Relaxed structures from a DFT study of V on Co's site at the basal ⟨a⟩ edge dislocation in Co (P63/mmc)

They can include metastable forms and reference structures, such as a clean host or a free molecule. Learned potentials proposed many of the starting structures, and made any amorphous part.

The defect in the dipole's cell (Co743V, net moment 1229.9 μB), relaxed in RPBE with the first 500 atoms held:
744
Lattice="39.1538 0 0 0.0682 24.4975 2.1788 0 0 8.7151" pbc="T T T"
Co 9.427 5.296 0.511
Co 12.111 5.293 0.528
Co 4.012 5.225 0.642
Co 6.728 5.303 0.561
Co 14.832 5.261 0.603
Co 19.924 0.987 0.742
Co 38.115 0.956 0.746
Co 1.569 1.085 0.725
Co 17.309 1.12 0.718
Co 4.181 1.202 0.7
Co 14.694 1.227 0.691
Co 6.795 1.272 0.68
Co 9.428 1.291 0.673
Co 12.07 1.279 0.676
Co 25.227 4.828 0.71
Co 27.77 4.785 0.712
Co 30.311 4.782 0.713
Co 32.853 4.818 0.712
Co 22.678 4.904 0.705
Co 35.397 4.888 0.71
Co 20.113 5.01 0.694
Co 37.952 4.985 0.704
Co 1.378 5.101 0.686
Co 17.511 5.135 0.667
Co 27.724 0.73 0.791
Co 30.327 0.726 0.792
Co 25.126 0.775 0.777
Co 32.924 0.762 0.779
Co 35.516 0.841 0.763
Co 22.529 0.862 0.76
Co 5.88 9.446 0.857
Co 10.704 9.447 0.927
Co 8.297 9.457 0.914
Co 13.114 9.45 0.887
Co 8.098 3.301 1.234
Co 10.758 3.294 1.22
Co 2.815 3.167 1.345
Co 16.056 3.208 1.316
Co 5.452 3.277 1.287
Co 13.414 3.287 1.257
Co 29.032 2.748 1.447
Co 23.881 2.838 1.432
Co 26.457 2.773 1.443
Co 31.605 2.765 1.446
Co 34.178 2.823 1.438
Co 21.295 2.939 1.408
Co 36.756 2.914 1.421
Co 0.197 3.033 1.391
Co 18.688 3.068 1.37
Co 31.555 6.834 1.409
Co 34.058 6.886 1.416
Co 36.555 6.968 1.428
Co 39.034 7.077 1.449
Co 36.426 11.074 1.426
Co 36.335 15.195 1.408
Co 19.091 7.109 1.463
Co 2.326 7.209 1.496
Co 16.668 7.256 1.538
Co 38.873 11.199 1.466
Co 2.159 11.333 1.507
Co 38.774 15.333 1.453
Co 2.073 15.455 1.482
Co 4.541 15.55 1.504
Co 7.018 15.61 1.521
Co 9.498 15.634 1.53
Co 11.977 15.621 1.527
Co 14.454 15.571 1.511
Co 4.726 7.351 1.606
Co 4.603 11.448 1.552
Co 7.053 11.51 1.598
Co 9.497 11.519 1.625
Co 11.937 11.513 1.614
Co 14.385 11.471 1.573
Co 7.105 7.394 1.748
Co 14.284 7.38 1.679
Co 9.499 7.357 1.81
Co 11.901 7.366 1.789
Co 8.084 5.301 2.708
Co 10.768 5.293 2.689
Co 13.466 5.29 2.739
Co 2.685 5.163 2.847
Co 16.184 5.202 2.819
Co 5.364 5.279 2.782
Co 34.017 8.931 2.846
Co 36.408 13.135 2.837
Co 36.248 17.255 2.838
Co 23.828 0.813 2.948
Co 21.228 0.921 2.93
Co 36.815 0.895 2.934
Co 0.264 1.021 2.915
Co 2.875 1.147 2.892
Co 18.617 1.054 2.909
Co 5.487 1.244 2.867
Co 16.001 1.18 2.883
Co 8.109 1.286 2.854
Co 10.75 1.288 2.852
Co 13.384 1.26 2.861
Co 26.499 4.802 2.89
Co 29.041 4.779 2.891
Co 31.582 4.795 2.891
Co 34.124 4.849 2.89
Co 23.953 4.862 2.887
Co 36.673 4.933 2.886
Co 0.084 5.042 2.875
Co 21.398 4.954 2.88
Co 18.818 5.07 2.862
Co 36.488 9.019 2.867
Co 38.945 9.135 2.894
Co 2.234 9.27 2.934
Co 38.848 13.268 2.879
Co 2.138 13.397 2.919
Co 38.682 17.392 2.898
Co 2 17.507 2.923
Co 4.494 17.596 2.936
Co 14.507 17.618 2.94
Co 6.996 17.656 2.944
Co 9.501 17.681 2.947
Co 12.005 17.668 2.946
Co 1.774 21.559 2.94
Co 17.234 21.588 2.938
Co 4.356 21.657 2.92
Co 6.929 21.723 2.91
Co 12.077 21.736 2.91
Co 14.652 21.68 2.919
Co 9.502 21.751 2.907
Co 26.424 0.747 2.964
Co 29.026 0.724 2.973
Co 31.626 0.739 2.966
Co 34.22 0.796 2.95
Co 16.754 9.315 2.956
Co 4.665 9.403 2.997
Co 14.325 9.43 3.032
Co 4.591 13.5 2.958
Co 14.402 13.522 2.971
Co 7.047 13.562 2.987
Co 9.499 13.581 2.998
Co 11.949 13.57 2.994
Co 35.703 21.3 3.024
Co 38.328 21.434 2.974
Co 9.501 9.449 3.107
Co 7.091 9.462 3.068
Co 11.908 9.45 3.091
Co 6.774 3.299 3.437
Co 9.428 3.297 3.399
Co 12.088 3.293 3.412
Co 1.503 3.099 3.549
Co 17.375 3.14 3.523
Co 4.133 3.23 3.496
Co 14.736 3.26 3.465
Co 25.169 2.801 3.617
Co 27.744 2.755 3.625
Co 30.319 2.752 3.626
Co 32.892 2.789 3.622
Co 22.59 2.884 3.6
Co 35.466 2.864 3.609
Co 19.995 3.001 3.57
Co 38.051 2.971 3.586
Co 32.807 6.855 3.591
Co 35.308 6.923 3.6
Co 37.798 7.02 3.615
Co 1.109 7.141 3.646
Co 35.2 11.022 3.585
Co 37.65 11.134 3.625
Co 37.553 15.265 3.612
Co 0.845 15.397 3.647
Co 3.142 19.59 3.646
Co 15.861 19.616 3.647
Co 5.689 19.667 3.643
Co 8.231 19.712 3.642
Co 10.772 19.718 3.642
Co 13.314 19.685 3.644
Co 36.955 23.383 3.635
Co 0.411 23.512 3.613
Co 18.601 23.545 3.607
Co 3.012 23.633 3.595
Co 5.606 23.722 3.579
Co 13.402 23.739 3.573
Co 15.998 23.662 3.589
Co 8.2 23.768 3.565
Co 10.802 23.773 3.561
Co 17.873 7.18 3.671
Co 3.531 7.281 3.721
Co 0.939 11.266 3.665
Co 3.38 11.396 3.708
Co 15.61 11.429 3.727
Co 3.305 15.506 3.672
Co 5.779 15.585 3.692
Co 8.258 15.627 3.706
Co 10.738 15.632 3.709
Co 13.216 15.601 3.699
Co 37.147 19.369 3.677
Co 0.583 19.487 3.654
Co 31.726 23.219 3.678
Co 34.343 23.275 3.661
Co 15.473 7.331 3.782
Co 5.828 11.487 3.755
Co 8.277 11.519 3.794
Co 10.717 11.517 3.803
Co 13.16 11.499 3.775
Co 5.916 7.396 3.861
Co 13.095 7.382 3.925
Co 8.299 7.373 3.97
Co 10.701 7.354 3.988
Co 6.728 5.302 4.919
Co 9.427 5.296 4.868
Co 12.111 5.294 4.886
Co 14.694 1.227 5.049
Co 6.795 1.272 5.037
Co 9.428 1.291 5.031
Co 12.07 1.279 5.034
Co 1.378 5.101 5.043
Co 17.511 5.135 5.024
Co 4.011 5.226 4.999
Co 14.831 5.261 4.96
Co 35.254 8.971 5.035
Co 37.628 13.2 5.037
Co 27.724 0.73 5.149
Co 25.126 0.775 5.135
Co 32.924 0.762 5.137
Co 35.516 0.841 5.121
Co 22.529 0.862 5.118
Co 19.924 0.987 5.099
Co 38.115 0.956 5.104
Co 1.569 1.085 5.083
Co 17.309 1.12 5.075
Co 4.181 1.202 5.058
Co 25.227 4.828 5.067
Co 27.77 4.785 5.07
Co 30.311 4.782 5.07
Co 32.853 4.818 5.07
Co 22.678 4.904 5.063
Co 35.397 4.888 5.068
Co 20.113 5.01 5.052
Co 37.952 4.985 5.061
Co 37.719 9.074 5.058
Co 1.014 9.201 5.09
Co 3.45 9.34 5.14
Co 0.915 13.334 5.078
Co 3.363 13.453 5.117
Co 37.459 17.326 5.054
Co 0.76 17.452 5.092
Co 3.245 17.555 5.109
Co 5.744 17.63 5.119
Co 13.257 17.647 5.123
Co 8.248 17.673 5.125
Co 10.753 17.679 5.126
Co 0.477 21.499 5.134
Co 3.067 21.612 5.108
Co 15.941 21.639 5.106
Co 5.642 21.695 5.093
Co 8.215 21.742 5.087
Co 10.789 21.749 5.087
Co 13.364 21.713 5.092
Co 30.327 0.726 5.15
Co 5.88 9.446 5.214
Co 15.539 9.382 5.171
Co 13.114 9.45 5.245
Co 5.819 13.536 5.153
Co 8.274 13.576 5.174
Co 10.724 13.579 5.176
Co 13.175 13.552 5.164
Co 34.384 21.243 5.232
Co 37.018 21.367 5.176
Co 10.704 9.447 5.285
Co 8.297 9.457 5.272
Co 5.452 3.278 5.645
Co 8.099 3.301 5.591
Co 10.759 3.294 5.577
Co 13.414 3.287 5.615
Co 0.197 3.033 5.748
Co 18.688 3.068 5.727
Co 2.815 3.167 5.703
Co 16.056 3.208 5.674
Co 6.902 23.75 5.75
Co 9.5 23.775 5.739
Co 12.103 23.761 5.744
Co 29.031 2.748 5.805
Co 23.881 2.838 5.789
Co 26.457 2.773 5.801
Co 31.605 2.765 5.803
Co 34.178 2.823 5.795
Co 21.295 2.939 5.766
Co 36.756 2.914 5.778
Co 31.555 6.834 5.767
Co 34.058 6.886 5.774
Co 36.555 6.968 5.786
Co 19.091 7.109 5.82
Co 39.034 7.077 5.806
Co 36.426 11.074 5.784
Co 38.873 11.199 5.823
Co 36.335 15.195 5.766
Co 38.774 15.333 5.81
Co 2.073 15.455 5.839
Co 38.447 19.429 5.842
Co 1.865 19.542 5.828
Co 4.416 19.633 5.823
Co 6.96 19.694 5.821
Co 9.501 19.72 5.82
Co 12.043 19.706 5.822
Co 14.587 19.655 5.824
Co 33.036 23.24 5.85
Co 35.649 23.324 5.827
Co 38.261 23.447 5.803
Co 19.906 23.478 5.797
Co 1.712 23.575 5.783
Co 17.298 23.608 5.777
Co 4.309 23.683 5.766
Co 14.7 23.706 5.76
Co 2.326 7.209 5.854
Co 16.668 7.256 5.895
Co 2.159 11.333 5.865
Co 4.603 11.448 5.91
Co 14.385 11.471 5.93
Co 4.541 15.55 5.861
Co 7.018 15.61 5.879
Co 9.498 15.634 5.888
Co 11.977 15.621 5.884
Co 14.454 15.571 5.869
Co 35.831 19.305 5.878
Co 4.726 7.352 5.964
Co 14.284 7.38 6.036
Co 7.053 11.51 5.956
Co 9.497 11.519 5.982
Co 11.937 11.513 5.972
Co 7.105 7.393 6.106
Co 11.901 7.366 6.147
Co 9.498 7.357 6.167
Co 10.768 5.293 7.047
Co 5.364 5.28 7.14
Co 8.084 5.301 7.065
Co 13.467 5.29 7.097
Co 2.875 1.147 7.249
Co 5.487 1.244 7.225
Co 16.001 1.18 7.24
Co 8.109 1.286 7.211
Co 10.75 1.288 7.21
Co 13.385 1.26 7.218
Co 26.499 4.802 7.247
Co 29.041 4.779 7.249
Co 31.582 4.795 7.249
Co 34.124 4.849 7.248
Co 23.953 4.862 7.244
Co 36.673 4.933 7.244
Co 0.084 5.042 7.233
Co 21.398 4.954 7.237
Co 18.818 5.07 7.22
Co 2.685 5.163 7.205
Co 16.184 5.202 7.176
Co 34.017 8.931 7.204
Co 36.488 9.019 7.225
Co 36.408 13.135 7.194
Co 38.848 13.268 7.237
Co 36.248 17.255 7.195
Co 26.424 0.747 7.322
Co 29.026 0.724 7.33
Co 31.626 0.739 7.323
Co 23.828 0.813 7.305
Co 34.22 0.796 7.308
Co 21.228 0.921 7.288
Co 36.815 0.895 7.292
Co 0.264 1.021 7.273
Co 18.617 1.054 7.266
Co 38.945 9.135 7.252
Co 2.234 9.27 7.291
Co 16.754 9.314 7.314
Co 2.138 13.397 7.276
Co 4.591 13.5 7.315
Co 14.402 13.522 7.328
Co 7.047 13.562 7.345
Co 38.682 17.392 7.256
Co 2 17.507 7.28
Co 4.494 17.596 7.293
Co 14.507 17.618 7.297
Co 6.996 17.656 7.302
Co 9.501 17.681 7.305
Co 12.005 17.668 7.304
Co 38.328 21.434 7.332
Co 1.774 21.558 7.298
Co 17.234 21.588 7.296
Co 4.356 21.658 7.278
Co 6.929 21.723 7.268
Co 12.077 21.736 7.267
Co 14.652 21.68 7.276
Co 9.502 21.751 7.265
Co 4.665 9.403 7.354
Co 14.325 9.43 7.389
Co 7.091 9.461 7.426
Co 11.908 9.45 7.449
Co 9.499 13.581 7.356
Co 11.949 13.57 7.351
Co 35.703 21.3 7.382
Co 9.501 9.449 7.464
Co 6.773 3.299 7.794
Co 9.428 3.296 7.756
Co 12.088 3.293 7.769
Co 14.736 3.26 7.823
Co 19.995 3.001 7.927
Co 38.051 2.971 7.944
Co 1.503 3.099 7.906
Co 17.375 3.14 7.881
Co 4.133 3.23 7.853
Co 32.807 6.855 7.948
Co 35.2 11.022 7.943
Co 5.605 23.722 7.937
Co 13.402 23.739 7.93
Co 15.998 23.662 7.947
Co 8.2 23.768 7.922
Co 10.802 23.773 7.919
Co 25.169 2.801 7.975
Co 27.744 2.755 7.982
Co 30.319 2.752 7.983
Co 32.892 2.789 7.979
Co 22.59 2.884 7.958
Co 35.466 2.864 7.967
Co 35.308 6.923 7.958
Co 37.798 7.02 7.973
Co 1.109 7.141 8.003
Co 17.873 7.18 8.028
Co 37.65 11.134 7.982
Co 0.939 11.266 8.022
Co 37.553 15.265 7.969
Co 0.845 15.397 8.005
Co 3.305 15.506 8.03
Co 5.779 15.585 8.049
Co 37.147 19.368 8.035
Co 0.583 19.487 8.012
Co 3.142 19.59 8.003
Co 15.861 19.616 8.005
Co 5.689 19.667 8
Co 8.231 19.712 7.999
Co 10.772 19.718 8
Co 13.314 19.685 8.001
Co 31.726 23.219 8.035
Co 34.343 23.275 8.018
Co 36.955 23.383 7.993
Co 0.411 23.512 7.971
Co 18.601 23.545 7.965
Co 3.012 23.633 7.953
Co 3.531 7.281 8.078
Co 15.473 7.33 8.139
Co 3.38 11.396 8.066
Co 15.61 11.429 8.085
Co 5.828 11.487 8.112
Co 13.16 11.5 8.132
Co 8.258 15.627 8.063
Co 10.738 15.632 8.067
Co 13.216 15.601 8.056
Co 5.916 7.397 8.218
Co 8.276 11.519 8.152
Co 10.717 11.517 8.16
Co 8.298 7.372 8.327
Co 10.701 7.354 8.346
Co 13.095 7.382 8.282
Co 35.254 8.971 9.392
Co 37.719 9.074 9.416
Co 1.014 9.201 9.448
Co 37.628 13.2 9.395
Co 0.915 13.334 9.435
Co 37.459 17.326 9.411
Co 0.76 17.452 9.449
Co 5.642 21.695 9.45
Co 8.215 21.742 9.444
Co 10.789 21.749 9.444
Co 13.364 21.713 9.449
Co 3.45 9.34 9.498
Co 15.539 9.382 9.529
Co 3.363 13.453 9.475
Co 5.819 13.536 9.511
Co 8.274 13.576 9.531
Co 10.724 13.579 9.534
Co 13.175 13.551 9.521
Co 3.245 17.555 9.466
Co 5.744 17.63 9.477
Co 13.257 17.647 9.48
Co 8.248 17.673 9.482
Co 10.753 17.679 9.484
Co 37.018 21.367 9.533
Co 0.477 21.499 9.492
Co 3.066 21.612 9.465
Co 15.941 21.639 9.463
Co 34.384 21.243 9.589
Co 1.712 23.575 10.14
Co 17.298 23.608 10.134
Co 4.309 23.683 10.124
Co 6.902 23.75 10.108
Co 14.7 23.706 10.117
Co 9.5 23.776 10.097
Co 12.103 23.761 10.102
Co 35.831 19.305 10.236
Co 38.447 19.429 10.2
Co 1.865 19.542 10.185
Co 4.416 19.632 10.18
Co 6.96 19.694 10.178
Co 9.501 19.72 10.178
Co 12.043 19.706 10.179
Co 14.587 19.655 10.181
Co 33.036 23.24 10.207
Co 35.649 23.324 10.184
Co 38.261 23.447 10.16
Co 19.906 23.478 10.154
Co 26.547 6.84 1.41
Co 29.05 6.817 1.407
Co 24.045 6.898 1.417
Co 21.555 6.988 1.432
Co 26.614 10.931 1.362
Co 29.065 10.919 1.358
Co 31.516 10.929 1.363
Co 24.162 10.99 1.389
Co 33.972 10.98 1.388
Co 21.712 11.098 1.434
Co 21.808 15.219 1.412
Co 19.269 11.232 1.477
Co 16.831 11.371 1.524
Co 19.372 15.363 1.457
Co 16.921 15.484 1.488
Co 29.08 17.142 2.544
Co 31.479 17.118 2.581
Co 26.684 17.157 2.577
Co 26.641 12.977 2.743
Co 29.076 12.982 2.731
Co 31.515 12.982 2.746
Co 24.292 17.139 2.711
Co 33.858 17.12 2.71
Co 24.105 8.947 2.849
Co 26.58 8.888 2.832
Co 29.059 8.865 2.824
Co 31.539 8.879 2.83
Co 24.167 13.032 2.789
Co 33.964 13.029 2.79
Co 21.73 13.157 2.841
Co 21.902 17.278 2.84
Co 21.638 9.04 2.871
Co 19.188 9.168 2.905
Co 19.294 13.299 2.885
Co 16.852 13.428 2.931
Co 19.47 17.422 2.9
Co 16.999 17.535 2.926
Co 22.462 21.322 3.026
Co 19.835 21.464 2.973
Co 25.101 21.223 3.084
Co 27.756 21.209 3.131
Co 30.413 21.199 3.129
Co 33.064 21.208 3.083
Co 30.289 15.046 3.432
Co 27.885 15.052 3.428
Co 27.843 10.92 3.54
Co 30.291 10.919 3.536
V 25.457 15.04 3.492
Co 32.695 15.042 3.48
Co 27.798 6.824 3.587
Co 30.302 6.821 3.587
Co 22.799 6.94 3.602
Co 25.295 6.865 3.591
Co 20.319 7.046 3.623
Co 32.744 10.949 3.552
Co 22.932 11.037 3.594
Co 25.388 10.972 3.555
Co 20.488 11.162 3.634
Co 23.012 15.144 3.557
Co 35.122 15.126 3.555
Co 20.587 15.294 3.615
Co 21.214 23.409 3.63
Co 18.05 11.303 3.68
Co 18.147 15.428 3.653
Co 15.689 15.532 3.679
Co 34.491 19.244 3.731
Co 23.671 19.261 3.738
Co 21.011 19.395 3.678
Co 18.421 19.517 3.656
Co 26.448 23.229 3.675
Co 29.089 23.209 3.682
Co 23.829 23.295 3.657
Co 26.391 19.218 3.813
Co 29.078 19.202 3.849
Co 31.767 19.196 3.812
Co 27.868 17.122 4.731
Co 30.277 17.137 4.731
Co 25.487 17.147 4.833
Co 32.666 17.099 4.815
Co 27.842 12.995 4.908
Co 30.29 12.978 4.912
Co 32.736 12.999 4.945
Co 25.342 8.912 5.017
Co 27.82 8.871 5.005
Co 30.298 8.869 5.004
Co 32.778 8.901 5.016
Co 22.869 8.987 5.038
Co 25.403 12.994 4.969
Co 22.965 13.105 4.992
Co 35.186 13.075 4.992
Co 20.517 13.227 5.041
Co 23.111 17.184 4.957
Co 35.047 17.182 4.961
Co 20.412 9.102 5.066
Co 17.97 9.24 5.106
Co 18.077 13.368 5.087
Co 15.628 13.481 5.131
Co 20.697 17.355 5.055
Co 18.241 17.481 5.094
Co 15.755 17.58 5.113
Co 18.532 21.529 5.132
Co 23.78 21.264 5.232
Co 21.145 21.392 5.176
Co 26.428 21.213 5.292
Co 29.083 21.202 5.316
Co 31.741 21.197 5.289
Co 26.673 15.049 5.649
Co 31.486 15.039 5.631
Co 29.079 15.05 5.603
Co 26.618 10.933 5.725
Co 29.065 10.922 5.713
Co 31.516 10.929 5.721
Co 33.972 10.98 5.746
Co 24.236 15.097 5.717
Co 33.906 15.071 5.695
Co 26.546 6.841 5.767
Co 29.05 6.817 5.765
Co 24.046 6.899 5.775
Co 21.556 6.988 5.789
Co 24.158 10.989 5.753
Co 21.711 11.102 5.79
Co 19.269 11.232 5.835
Co 21.808 15.216 5.768
Co 19.373 15.363 5.815
Co 16.922 15.484 5.846
Co 19.712 19.458 5.843
Co 17.139 19.57 5.829
Co 22.521 23.348 5.822
Co 25.137 23.255 5.847
Co 16.831 11.371 5.882
Co 22.329 19.323 5.876
Co 27.768 23.215 5.859
Co 30.409 23.209 5.859
Co 25.027 19.24 5.963
Co 27.737 19.2 6.017
Co 30.42 19.2 6.015
Co 33.13 19.203 5.952
Co 29.078 17.145 6.898
Co 31.477 17.116 6.939
Co 26.68 17.118 6.953
Co 26.631 12.992 7.112
Co 29.071 12.98 7.085
Co 31.513 12.983 7.104
Co 33.963 13.03 7.147
Co 33.857 17.12 7.067
Co 24.3 17.152 7.075
Co 24.105 8.945 7.207
Co 26.58 8.888 7.19
Co 29.059 8.866 7.181
Co 31.538 8.88 7.188
Co 21.639 9.041 7.228
Co 24.178 13.046 7.156
Co 21.735 13.159 7.197
Co 19.297 13.3 7.243
Co 21.907 17.279 7.195
Co 19.189 9.168 7.262
Co 16.853 13.429 7.288
Co 19.472 17.421 7.258
Co 17 17.535 7.284
Co 19.835 21.464 7.331
Co 25.102 21.227 7.446
Co 33.064 21.208 7.44
Co 22.46 21.323 7.38
Co 27.752 21.202 7.487
Co 30.414 21.2 7.486
Co 30.282 15.046 7.789
Co 32.693 15.042 7.837
Co 25.457 15.053 7.844
Co 27.878 15.05 7.794
Co 27.798 6.825 7.944
Co 30.302 6.821 7.944
Co 25.295 6.864 7.949
Co 27.842 10.923 7.896
Co 30.29 10.92 7.894
Co 32.744 10.949 7.91
Co 22.934 11.041 7.948
Co 25.388 10.966 7.913
Co 35.12 15.126 7.912
Co 23.024 15.151 7.915
Co 22.799 6.94 7.96
Co 20.319 7.046 7.98
Co 20.489 11.163 7.991
Co 18.05 11.303 8.037
Co 20.594 15.293 7.973
Co 18.15 15.428 8.01
Co 15.689 15.532 8.037
Co 21.012 19.395 8.035
Co 18.421 19.517 8.013
Co 26.45 23.229 8.033
Co 29.088 23.208 8.039
Co 23.828 23.294 8.015
Co 21.213 23.41 7.988
Co 34.491 19.244 8.089
Co 23.663 19.27 8.096
Co 26.387 19.2 8.175
Co 29.079 19.205 8.202
Co 31.769 19.196 8.169
Co 27.877 17.143 9.093
Co 30.28 17.136 9.088
Co 25.485 17.095 9.188
Co 32.669 17.1 9.172
Co 25.405 13.019 9.318
Co 27.852 12.983 9.271
Co 30.291 12.979 9.269
Co 32.738 12.998 9.303
Co 35.187 13.075 9.35
Co 23.103 17.204 9.321
Co 35.048 17.182 9.318
Co 25.342 8.909 9.375
Co 27.821 8.87 9.363
Co 30.299 8.868 9.361
Co 32.778 8.901 9.373
Co 22.869 8.988 9.396
Co 20.411 9.101 9.422
Co 22.953 13.096 9.352
Co 20.515 13.228 9.399
Co 18.075 13.367 9.444
Co 20.694 17.354 9.412
Co 17.97 9.24 9.464
Co 15.628 13.48 9.488
Co 18.239 17.482 9.452
Co 15.755 17.58 9.47
Co 21.145 21.393 9.533
Co 18.531 21.529 9.49
Co 26.426 21.208 9.648
Co 31.742 21.198 9.646
Co 23.781 21.263 9.593
Co 29.088 21.207 9.671
Co 31.487 15.039 9.987
Co 24.234 15.088 10.043
Co 26.677 15.053 9.978
Co 29.081 15.051 9.963
Co 33.906 15.071 10.053
Co 22.328 19.33 10.24
Co 19.711 19.459 10.2
Co 17.139 19.57 10.187
Co 27.767 23.215 10.216
Co 30.41 23.211 10.218
Co 22.521 23.347 10.18
Co 25.138 23.255 10.204
Co 25.033 19.217 10.312
Co 33.13 19.204 10.31
Co 27.747 19.216 10.37
Co 30.422 19.201 10.373
